Relaxed point defects in W5N6 (P63/mcm)

Each is one defect in a periodic cell, named by the atoms that it adds and removes. Nearby atoms may have rearranged, and its site needn't be the most stable one. Unless it was free, the lattice is the bulk crystal's, which may come from another functional.

One interstitial N atom (N49W40), relaxed in r2SCAN with the lattice free:
89
Lattice="4.8798 8.452 -0.0127 4.9092 -8.469 0.0064 0.0073 0.0126 -11.2932" pbc="T T T"
W 4.903 -5.644 -11.283
W 7.335 -1.43 -11.295
W 2.444 1.41 -11.289
W 4.878 5.623 -11.301
N 6.535 -5.647 -9.83
N 4.081 -4.229 -9.824
N 6.533 -2.835 -9.81
N 4.088 -1.416 -9.837
N 8.974 -1.422 -9.811
N 1.625 -0.005 -9.825
N 6.523 -0.025 -9.83
N 4.08 1.406 -9.831
N 8.966 1.391 -9.832
N 6.513 2.819 -9.843
N 4.062 4.226 -9.816
N 6.501 5.623 -9.837
W 4.912 -8.457 -8.464
W 4.906 -5.645 -8.498
W 7.343 -4.246 -8.474
W 4.9 -2.819 -8.486
W 2.458 -1.422 -8.502
W 7.345 -1.421 -8.475
W 4.897 -0.013 -8.507
W 2.442 1.413 -8.504
W 7.322 1.404 -8.509
W 4.892 2.821 -8.492
W 7.323 4.221 -8.513
W 4.88 5.637 -8.482
N 6.528 -5.658 -7.191
N 4.067 -4.215 -7.165
N 4.081 -1.42 -7.161
N 1.703 -0.035 -7.187
N 4.099 1.401 -7.171
N 8.901 1.444 -7.193
N 6.513 2.81 -7.167
N 6.517 5.633 -7.155
N 6.519 -2.821 -7.135
N 8.977 -1.416 -7.14
N 6.523 -0.006 -7.148
N 4.081 4.221 -7.141
W 4.613 -5.508 -5.687
W 4.873 -2.778 -5.653
W 2.459 -1.453 -5.66
W 2.707 1.227 -5.693
W 7.295 1.389 -5.666
W 4.941 2.817 -5.659
W 4.86 5.646 -5.656
W 7.362 -1.434 -5.65
N 5.718 -7.062 -5.232
N 5.648 -4.277 -4.155
N 8.15 -2.848 -4.171
N 5.707 -1.432 -4.157
N 5.709 1.392 -4.15
N 3.255 2.74 -4.161
N 8.133 2.822 -4.152
N 5.69 4.213 -4.164
N 5.691 7.034 -4.15
N 3.254 -2.825 -4.144
N 3.281 -0.011 -4.145
N 8.15 -0.02 -4.144
N 5.699 -7.094 -3.901
W 4.869 -5.642 -2.758
W 7.331 -4.268 -2.838
W 4.888 -2.839 -2.818
W 2.441 -1.433 -2.809
W 7.332 -1.441 -2.824
W 4.895 -0.022 -2.803
W 2.462 1.382 -2.764
W 7.322 1.383 -2.816
W 4.881 2.8 -2.825
W 7.317 4.215 -2.809
W 4.869 5.616 -2.83
W 9.76 -0.061 -2.742
N 5.718 -4.234 -1.473
N 8.145 -2.857 -1.495
N 3.258 -2.835 -1.469
N 5.711 -1.436 -1.482
N 3.273 -0.038 -1.457
N 8.126 -0.036 -1.463
N 5.699 1.391 -1.475
N 3.258 2.821 -1.479
N 8.114 2.802 -1.464
N 5.684 4.214 -1.489
N 5.688 7.006 -1.469
N 5.707 -7.08 -1.423
W 4.897 -2.84 -0.001
W 2.448 -1.434 -0.001
W 7.317 1.389 -0.007
W 4.875 2.807 -0.007
